Relaxed structures from a DFT study of the aqueous equilibrium [Fe(NH3)5(H2O)]³⁺ + NH3 ⇌ [Fe(NH3)6]³⁺ + H2O

They can include metastable forms and fragments. Learned potentials proposed many of the starting structures.

A dissolved species (1 Fe, 18 H and 6 N atoms, charge +3, sextet), relaxed in B3LYP-D4 in a continuum of water:
25
pbc="F F F"
Fe 0.001 0.002 -0.001
N -1.232 -1.728 0.336
H -2.092 -1.488 0.84
H -1.518 -2.171 -0.544
H -0.756 -2.448 0.889
N 0.448 -0.54 -2.035
H -0.1 -0.005 -2.716
H 1.436 -0.381 -2.261
H 0.26 -1.531 -2.216
N -1.789 0.995 -0.66
H -1.593 1.862 -1.169
H -2.399 1.243 0.126
H -2.343 0.402 -1.288
N 1.748 -1.129 0.547
H 1.762 -2.049 0.093
H 1.81 -1.297 1.556
H 2.612 -0.652 0.271
N 1.092 1.839 -0.246
H 0.607 2.629 0.191
H 1.231 2.085 -1.231
H 2.022 1.789 0.183
N -0.268 0.566 2.059
H -0.989 1.286 2.168
H 0.594 0.947 2.463
H -0.546 -0.225 2.648

A dissolved species (1 Fe, 18 H and 6 N atoms, charge +3, sextet), relaxed in B3LYP-D4 in a continuum of water:
25
pbc="F F F"
Fe -0.005 0.002 -0.001
N 1.97 -0.844 -0.114
H 1.96 -1.869 -0.084
H 2.568 -0.532 0.659
H 2.449 -0.58 -0.981
N -0.763 -1.89 0.692
H -0.176 -2.281 1.436
H -0.805 -2.595 -0.051
H -1.71 -1.807 1.076
N -1.938 0.945 -0.044
H -2.1 1.443 -0.925
H -2.696 0.26 0.051
H -2.059 1.629 0.709
N -0.376 -0.602 -2.031
H -1.31 -1.012 -2.142
H 0.295 -1.304 -2.359
H -0.322 0.189 -2.681
N 0.904 1.863 -0.578
H 0.268 2.661 -0.489
H 1.727 2.075 -0.005
H 1.221 1.844 -1.554
N 0.198 0.533 2.074
H 0.977 0.037 2.52
H 0.368 1.535 2.211
H -0.644 0.3 2.61

A dissolved species (1 Fe, 18 H and 6 N atoms, charge +3, sextet), relaxed in B3LYP-D4 in a continuum of water:
25
pbc="F F F"
Fe 0 0 -0.001
N -0.984 -1.428 -1.275
H -1.1 -1.084 -2.234
H -0.457 -2.305 -1.339
H -1.919 -1.67 -0.931
N 1.126 1.304 1.291
H 1.348 2.195 0.835
H 2.018 0.883 1.57
H 0.623 1.529 2.155
N -1.798 0.519 1.062
H -1.883 1.533 1.189
H -2.639 0.213 0.562
H -1.839 0.1 1.997
N 1.84 -0.338 -1.063
H 1.694 -0.796 -1.969
H 2.334 0.541 -1.253
H 2.485 -0.93 -0.531
N -0.51 1.572 -1.38
H 0.06 1.549 -2.231
H -0.385 2.5 -0.963
H -1.489 1.511 -1.677
N 0.326 -1.629 1.365
H -0.524 -2.184 1.504
H 1.047 -2.273 1.025
H 0.626 -1.311 2.293

A dissolved species (1 Fe, 18 H and 6 N atoms, charge +3, sextet), relaxed in B3LYP-D4 in a continuum of water:
25
pbc="F F F"
Fe 0.002 -0.004 0.002
N -0.403 -1.673 -1.293
H 0.451 -2.19 -1.526
H -0.818 -1.373 -2.181
H -1.053 -2.346 -0.875
N -0.62 -1.192 1.682
H -0.145 -2.101 1.699
H -0.413 -0.734 2.576
H -1.627 -1.385 1.673
N 2.016 -0.614 0.455
H 2.715 0.01 0.038
H 2.197 -0.626 1.464
H 2.216 -1.558 0.107
N 0.745 1.018 -1.738
H 1.288 1.854 -1.497
H -0.012 1.325 -2.357
H 1.359 0.418 -2.298
N -2.016 0.684 -0.286
H -2.456 0.954 0.6
H -2.62 -0.025 -0.713
H -2.049 1.508 -0.895
N 0.277 1.773 1.183
H -0.269 1.74 2.05
H 1.255 1.922 1.453
H -0.022 2.614 0.678

A dissolved species (1 Fe, 18 H and 6 N atoms, charge +3, doublet), relaxed in B3LYP-D4 in a continuum of water:
25
pbc="F F F"
Fe -0.004 0.005 -0.002
N 1.572 0.903 -0.869
H 1.371 1.879 -1.112
H 1.875 0.448 -1.735
H 2.395 0.926 -0.258
N -1.621 -0.816 0.864
H -2.394 -0.147 0.944
H -1.44 -1.161 1.812
H -1.989 -1.615 0.337
N 1.135 -0.907 1.383
H 1.048 -0.486 2.313
H 2.134 -0.899 1.152
H 0.876 -1.893 1.49
N -1.205 0.817 -1.391
H -1.803 1.563 -1.022
H -0.7 1.213 -2.19
H -1.841 0.112 -1.78
N 0.325 -1.596 -1.173
H 1.31 -1.88 -1.153
H 0.099 -1.426 -2.159
H -0.214 -2.421 -0.89
N -0.213 1.609 1.184
H -0.861 1.46 1.963
H 0.684 1.869 1.608
H -0.54 2.442 0.684

A dissolved species (1 Fe, 18 H and 6 N atoms, charge +3, doublet), relaxed in B3LYP-D4 in a continuum of water:
25
pbc="F F F"
Fe -0.001 0.006 -0.003
N -1.7 -0.361 1.009
H -1.523 -0.892 1.868
H -2.177 0.499 1.301
H -2.386 -0.905 0.477
N -0.673 -0.851 -1.696
H -0.747 -0.184 -2.471
H -1.598 -1.28 -1.597
H -0.048 -1.595 -2.021
N 1.736 0.397 -0.933
H 2.521 -0.077 -0.473
H 1.967 1.396 -0.929
H 1.759 0.097 -1.913
N -0.736 1.775 -0.601
H -0.808 2.463 0.156
H -1.685 1.667 -0.975
H -0.187 2.213 -1.347
N 0.743 0.872 1.651
H 1.073 1.826 1.474
H 0.071 0.935 2.422
H 1.55 0.357 2.019
N 0.627 -1.82 0.564
H -0.102 -2.527 0.426
H 1.443 -2.146 0.036
H 0.884 -1.866 1.555

A dissolved species (1 Fe, 18 H and 6 N atoms, charge +3, doublet), relaxed in B3LYP-D4 in a continuum of water:
25
pbc="F F F"
Fe 0 -0.006 -0.001
N -1.235 0.336 -1.549
H -1.988 0.991 -1.313
H -1.694 -0.522 -1.872
H -0.76 0.732 -2.366
N -1.416 -1.167 0.821
H -1.208 -1.455 1.782
H -1.59 -2.025 0.288
H -2.315 -0.673 0.861
N 1.203 -0.435 1.553
H 2.153 -0.066 1.439
H 1.302 -1.445 1.695
H 0.854 -0.054 2.438
N 0.764 -1.574 -0.991
H 0.478 -2.476 -0.598
H 0.516 -1.594 -1.985
H 1.79 -1.565 -0.956
N -0.65 1.597 1.024
H -1.267 1.351 1.805
H 0.13 2.12 1.434
H -1.168 2.266 0.444
N 1.336 1.23 -0.86
H 0.895 2.104 -1.165
H 1.773 0.827 -1.695
H 2.1 1.501 -0.234

A dissolved species (1 Fe, 18 H and 6 N atoms, charge +3, doublet), relaxed in B3LYP-D4 in a continuum of water:
25
pbc="F F F"
Fe -0.002 -0.001 0.007
N -0.42 -0.589 -1.872
H -1.358 -0.99 -1.968
H 0.234 -1.292 -2.23
H -0.378 0.198 -2.528
N 1.556 1.004 -0.769
H 2.085 0.422 -1.428
H 2.23 1.314 -0.061
H 1.277 1.841 -1.291
N -1.264 1.542 -0.247
H -1.863 1.444 -1.073
H -0.771 2.434 -0.358
H -1.893 1.662 0.553
N 0.409 0.695 1.845
H 1.188 0.213 2.303
H -0.391 0.634 2.483
H 0.669 1.687 1.812
N -1.522 -1.104 0.717
H -1.527 -2.035 0.286
H -1.472 -1.262 1.728
H -2.443 -0.698 0.526
N 1.236 -1.55 0.341
H 1.102 -2.312 -0.332
H 2.226 -1.294 0.288
H 1.094 -1.962 1.269

A dissolved species with 12 outer waters (1 Fe, 42 H, 6 N and 12 O atoms, charge +3, doublet), relaxed in B3LYP-D4 in a continuum of water:
61
pbc="F F F"
Fe -0.561 0.165 -0.301
N -2.215 -0.42 0.679
H -1.99 -0.853 1.586
H -2.828 0.37 0.893
H -2.776 -1.098 0.148
N -1.069 -0.947 -1.893
H -1.074 -0.378 -2.744
H -2.004 -1.366 -1.811
H -0.405 -1.714 -2.065
N 1.105 0.783 -1.238
H 1.94 0.552 -0.691
H 1.101 1.803 -1.368
H 1.248 0.35 -2.158
N -1.616 1.715 -1.017
H -2.15 2.174 -0.264
H -2.291 1.44 -1.735
H -1.01 2.438 -1.424
N 0.022 1.321 1.242
H 0.087 2.307 0.974
H -0.619 1.292 2.046
H 0.947 1.056 1.59
N 0.45 -1.395 0.459
H 0.174 -2.289 0.048
H 1.467 -1.309 0.338
H 0.289 -1.478 1.466
O 4.336 -0.348 -2.409
H 4.536 0.594 -2.512
H 3.507 -0.496 -2.929
O 2.887 -3.681 -0.535
H 2.514 -4.105 0.252
H 3.137 -2.771 -0.242
O 0.643 3.739 -1.335
H 0.2 4.118 -0.538
H 0.718 4.47 -1.965
O -2.102 1.413 3.535
H -1.734 1.814 4.336
H -1.934 0.441 3.613
O -2.849 2.94 1.398
H -2.662 2.397 2.201
H -3.708 3.36 1.552
O 1.226 -1.256 3.743
H 1.62 -0.468 3.335
H 1.706 -2.001 3.347
O 3.411 -1.036 0.044
H 4.053 -0.829 0.74
H 3.825 -0.738 -0.809
O 0.987 -3.079 -2.397
H 1.657 -3.358 -1.719
H 0.821 -3.864 -2.94
O 1.946 -0.851 -3.64
H 1.611 -1.712 -3.283
H 1.902 -0.926 -4.605
O -0.714 4.607 0.885
H -1.491 4.045 1.123
H -0.237 4.754 1.715
O -3.715 -2.202 -1.221
H -4.584 -1.915 -1.544
H -3.778 -3.168 -1.161
O -1.508 -1.243 3.478
H -1.912 -1.855 4.111
H -0.533 -1.31 3.617

A dissolved species with 12 outer waters (1 Fe, 42 H, 6 N and 12 O atoms, charge +3, sextet), relaxed in B3LYP-D4 in a continuum of water:
61
pbc="F F F"
Fe 0.445 0.212 -0.188
N 2.343 -0.697 -0.612
H 2.304 -1.291 -1.445
H 2.634 -1.296 0.171
H 3.079 0.007 -0.753
N -0.272 -1.724 0.465
H 0.474 -2.288 0.878
H -0.668 -2.272 -0.306
H -1.011 -1.636 1.168
N -1.517 1.026 0.109
H -1.668 1.887 -0.432
H -2.223 0.344 -0.196
H -1.708 1.255 1.086
N -0.187 -0.169 -2.209
H -1.18 -0.414 -2.248
H 0.326 -0.96 -2.614
H -0.062 0.661 -2.8
N 1.223 2.137 -0.657
H 0.85 2.845 -0.009
H 2.249 2.156 -0.608
H 0.946 2.418 -1.606
N 1.002 0.537 1.87
H 1.795 -0.051 2.142
H 1.269 1.505 2.06
H 0.217 0.308 2.499
O 2.045 -4.232 -0.392
H 1.422 -4.874 -0.02
H 2.32 -3.672 0.371
O -0.277 3.99 1.155
H -0.002 4.846 1.514
H -0.76 3.534 1.89
O 0.983 -2.941 -2.549
H 1.387 -3.413 -1.776
H 1.321 -3.396 -3.334
O -1.707 3.792 -1.166
H -1.229 4.009 -0.328
H -2.484 4.37 -1.192
O 2.883 -2.567 1.691
H 3.757 -2.815 2.03
H 2.305 -2.562 2.47
O -3.226 -1.437 1.899
H -3.282 -1.415 0.913
H -3.346 -2.366 2.146
O -0.291 2.702 -3.253
H 0.007 3.373 -3.885
H -0.837 3.188 -2.592
O -3.259 -1.228 -0.841
H -2.732 -1.925 -1.301
H -4.126 -1.224 -1.272
O -1.706 -3.154 -2.043
H -0.749 -3.128 -2.295
H -1.878 -4.068 -1.774
O -1.635 2.753 3.179
H -2.574 2.991 3.17
H -1.618 1.77 3.287
O -1.47 0.022 3.408
H -2.112 -0.509 2.876
H -1.543 -0.31 4.316
O 4.211 1.673 -0.689
H 4.739 1.953 -1.452
H 4.805 1.77 0.071
